Relaxed structures from a DFT study of Al on Si's site next to N on O's site in SiO2 (P3221)

They can include metastable forms, forms that only their symmetry keeps from distorting, and reference structures, such as a clean host or a free molecule. Many lattices were held, and may come from another functional. Learned potentials proposed many of the starting structures, and made any amorphous part.

A supercell with the defect (1 Al, 1 N, 95 O and 47 Si atoms, charge +1, net moment 1 μB), relaxed in HSE06:
144
Lattice="-12.2981 4.2602 0 -2.4596 -12.7805 0 7.3788 4.2602 10.8321" pbc="T T T"
Si -10.924 -1.982 0.047
Si -8.453 -6.309 0.057
Si -3.6 -6.245 0.072
O -4.742 -10.063 0.473
O -2.214 -10.269 0.591
O -6.941 -6.11 0.569
O -2.09 -6.097 0.607
O -11.606 -5.921 0.62
O -9.435 -1.795 0.609
O -4.572 -1.749 0.587
O -7.079 2.412 0.621
O -11.993 2.524 0.629
O -2.132 -2.592 1.066
O -9.552 1.746 1.133
O -7.004 -2.495 1.199
O -4.618 1.788 1.168
O -9.301 -6.771 1.346
O -4.529 -6.697 1.303
O -11.91 -2.323 1.263
Si -3.647 -10.455 1.545
Si -3.538 -2.192 1.74
Si -1.099 -6.416 1.847
Si -8.468 -2.256 1.822
Si -10.985 2.043 1.797
Si -6.078 2.018 1.815
Si -10.814 -6.503 1.872
Si -6.027 -6.473 1.858
O -1.477 0.885 2.218
O -11.421 -7.872 2.472
O -1.472 -7.816 2.543
O -9.022 -3.611 2.487
O -4.099 -3.47 2.535
O 0.755 -3.549 2.505
O -6.539 0.658 2.537
O -6.534 -7.817 2.583
O -3.325 -0.943 2.737
O -3.473 -9.447 2.752
O -6.023 -5.247 2.906
O -1.182 -5.237 2.938
O 1.435 -1.078 2.927
O -6.025 3.208 2.897
O -8.427 -1.115 2.958
O -10.843 -5.412 3.061
Si -2.417 0.204 3.391
Si -7.573 -8.473 3.635
Si -2.539 -8.428 3.576
Si -5.074 -4.155 3.615
Si -0.21 -4.16 3.642
Si -7.529 0.029 3.642
Si -9.913 4.284 3.615
Si -9.958 -4.215 3.658
O -3.519 -7.285 4.12
O -3.408 1.264 4.103
O -8.506 1.153 4.248
O 1.417 1.158 4.226
O -8.534 -7.34 4.254
O -10.94 -3.086 4.255
O -6.007 -3.042 4.306
O -1.126 -3.025 4.336
O -1.49 -0.437 4.548
O -1.797 -9.18 4.786
O 0.689 -4.861 4.779
O -9.026 -4.8 4.84
O -4.174 -4.834 4.768
O -9.033 3.63 4.814
O -4.297 3.6 4.841
O -6.644 -0.572 4.856
Si -3.632 -6.237 5.333
Si -8.585 -6.234 5.429
Si 1.228 -6.235 5.415
Si -1.136 -1.781 5.362
Si -3.702 2.208 5.389
Si 1.216 2.221 5.417
Si -6.157 -1.967 5.487
Si -8.601 2.213 5.458
O -2.184 -6.032 5.992
O -7.118 -6.063 6.06
O -9.624 -1.711 6.072
O 0.291 -1.587 6.069
O -2.31 2.483 6.146
O 2.622 2.493 6.144
O -4.752 -1.716 6.247
O -7.192 2.305 6.233
O -4.634 -6.863 6.424
O -4.724 1.53 6.468
O 0.154 1.648 6.498
O 0.242 -6.76 6.581
O 2.641 -2.568 6.558
O -7.191 -2.497 6.595
O -2.197 -2.065 6.562
O -7.165 6.045 6.555
Si -6.052 -6.607 7.13
Si -1.234 -6.545 7.186
Si -8.651 -2.278 7.216
Si -3.624 -2.261 7.236
Si 1.217 -2.236 7.22
Si -1.252 1.934 7.223
Si 3.688 1.973 7.234
Si -6.085 1.834 7.296
O -3.841 -3.775 7.722
O -1.75 -7.934 7.818
O 3.133 -7.92 7.841
O 0.565 -3.595 7.784
O -4.09 4.797 7.788
O -1.831 0.556 7.882
O 3.224 0.564 7.866
O -6.541 0.5 8.167
O -5.866 -5.484 8.267
O -1.245 -5.409 8.333
O 3.694 -5.421 8.399
O 1.376 -1.199 8.443
O -5.89 3.004 8.384
O -1.079 3.008 8.407
O 3.767 3.062 8.421
O -3.705 -1.255 8.65
Si -4.887 -4.364 8.852
Si 2.254 -8.574 9.026
Si -0.318 -4.258 8.958
Si -4.985 4.197 8.979
Si -0.164 4.192 9.008
Si 4.582 -4.331 9.139
Si -2.604 -0.04 9.148
Si 2.313 -0.041 9.053
O -5.711 -3.085 9.318
O -5.907 5.35 9.619
O 1.326 -7.441 9.693
O -1.206 -3.132 9.694
O 1.372 1.094 9.693
O -1.12 5.3 9.669
O 3.721 -3.164 9.786
O -3.6 1.021 9.83
Al -5.04 -1.691 9.999
O -4.048 -4.953 10.096
O 0.632 -4.912 10.073
O -4.009 3.61 10.122
O 5.711 3.589 10.133
O -1.608 -0.662 10.232
O 3.278 -0.629 10.212
O 0.808 3.607 10.154
N -6.769 -0.961 10.407
Si 1.186 -6.246 10.752
Si 1.338 2.245 10.825
Si 6.264 2.215 10.77
Si -1.152 6.448 10.8
